Relaxed surfaces of TiMoN2 (P-6m2)

Miller indices refer to the conventional cell with roughly a = 2.9 Å, c = 5.4 Å. A slab's termination, or an adsorbate's site, needn't be the most stable one. Unless it was free, the lattice is the bulk crystal's, which may come from another functional.

A (10-10) slab (5 Mo, 10 N and 5 Ti atoms, net moment 1.2 μB), relaxed in r2SCAN with the first 6 atoms held:
20
Lattice="2.8769 0 0 0 5.4193 0 0 0 26.327" pbc="T T F"
Ti 0 0 11.502
Mo 1.438 2.71 12.333
N 0 1.371 13.163
N 0 4.048 13.163
Ti 1.438 0 13.994
Mo 0 2.71 14.824
Mo 1.438 2.71 7.547
N 0 1.36 8.206
N 0 4.059 8.206
Ti 1.438 0 8.867
Mo 0 2.71 9.886
N 1.438 1.354 10.686
N 1.438 4.065 10.686
N 1.438 1.377 15.644
N 1.438 4.042 15.644
Ti 0 0 16.445
Mo 1.438 2.71 17.356
N 0 1.355 18.19
N 0 4.064 18.19
Ti 1.438 0 18.711

A (10-11) slab (5 Mo, 10 N and 5 Ti atoms, net moment 0.6 μB), relaxed in r2SCAN with the first 8 atoms held:
20
Lattice="2.8769 0 0 1.4385 5.9646 0 0 0 25.0823" pbc="T T F"
Mo 1.438 0.034 10.564
N 1.438 4.435 10.759
Ti 2.877 2.842 10.941
N 2.877 0.903 11.877
Mo 1.438 4.957 12.828
N 2.877 3.395 13.023
Ti 1.438 1.802 13.205
N 2.877 5.826 14.141
N 2.877 2.98 7.585
Mo 2.877 1.184 8.431
N 2.877 5.612 8.444
Ti 1.438 3.929 8.458
N 1.438 1.978 9.708
Mo 2.877 3.912 15.091
N 1.438 2.319 15.268
Ti 2.877 0.728 15.502
N 1.438 4.683 16.464
Mo 1.438 2.681 17.249
Ti 2.877 5.696 17.594
N 2.877 1.179 17.686

A (20-21) slab (9 Mo, 18 N and 9 Ti atoms, net moment 0.2 μB), relaxed in r2SCAN with the first 15 atoms held:
36
Lattice="2.8769 0 0 1.4385 11.1213 0 0 0 25.5219" pbc="T T F"
Ti 1.438 10.005 10.79
N 1.438 3.015 10.887
Mo 2.877 7.178 10.992
N 1.438 5.688 11.502
Ti 2.877 4.165 12.004
N 1.438 8.296 12.101
Mo 1.438 1.338 12.206
N 1.438 10.969 12.716
Ti 2.877 9.447 13.218
N 2.877 2.457 13.316
Mo 1.438 6.62 13.42
N 2.877 5.13 13.93
Ti 1.438 3.607 14.432
N 2.877 7.738 14.53
Mo 2.877 0.78 14.634
Mo 1.438 2.306 7.55
N 2.877 0.792 7.804
Ti 2.877 10.622 8.372
N 2.877 3.562 8.453
Mo 1.438 7.826 8.694
N 2.877 6.31 9.032
Ti 1.438 4.762 9.386
N 2.877 8.899 9.721
Mo 2.877 1.879 9.801
N 1.438 0.387 10.295
N 2.877 10.435 15.14
Ti 1.438 8.909 15.598
N 1.438 1.915 15.683
Mo 2.877 6.022 15.909
N 1.438 4.503 16.437
Ti 2.877 3.055 16.765
N 1.438 7.189 16.999
Mo 1.438 0.289 17.087
N 1.438 9.867 17.603
Ti 2.877 8.421 17.791
N 2.877 1.415 17.926

A (20-23) slab (11 Mo, 22 N and 11 Ti atoms, net moment 1.5 μB), relaxed in r2SCAN with the first 16 atoms held:
44
Lattice="2.8769 0 0 1.4385 13.166 0 0 0 25.563" pbc="T T F"
Ti 2.877 1.632 10.863
N 1.438 3.233 10.958
Mo 2.877 4.806 11.034
N 1.438 12.726 11.452
Ti 1.438 7.508 11.889
N 2.877 9.109 11.984
Mo 1.438 10.682 12.06
N 1.438 5.436 12.478
Ti 1.438 0.218 12.914
N 2.877 1.818 13.009
Mo 1.438 3.392 13.085
N 2.877 11.312 13.503
Ti 2.877 6.094 13.94
N 1.438 7.694 14.035
Mo 2.877 9.267 14.111
N 2.877 4.022 14.529
N 2.877 2.326 7.557
N 2.877 11.976 7.837
Ti 1.438 10.42 7.933
Mo 2.877 0.353 8.088
N 1.438 8.339 8.447
Ti 1.438 3.075 8.556
N 2.877 4.79 8.878
Mo 1.438 6.331 9.065
N 1.438 1.013 9.475
Ti 2.877 8.856 9.732
N 1.438 10.546 9.946
Mo 2.877 12.103 10.021
N 2.877 6.873 10.478
N 1.438 0.38 15.034
Mo 2.877 1.976 15.141
Ti 1.438 11.913 15.094
N 1.438 9.883 15.549
Ti 1.438 4.647 16.021
N 2.877 6.258 16.025
Mo 1.438 7.868 16.153
N 1.438 2.477 16.651
Mo 1.438 0.327 17.035
Ti 2.877 10.469 17.027
N 1.438 11.927 17.282
N 2.877 8.402 17.576
Ti 2.877 3.332 17.914
Mo 2.877 6.308 17.996
N 1.438 4.743 18.242
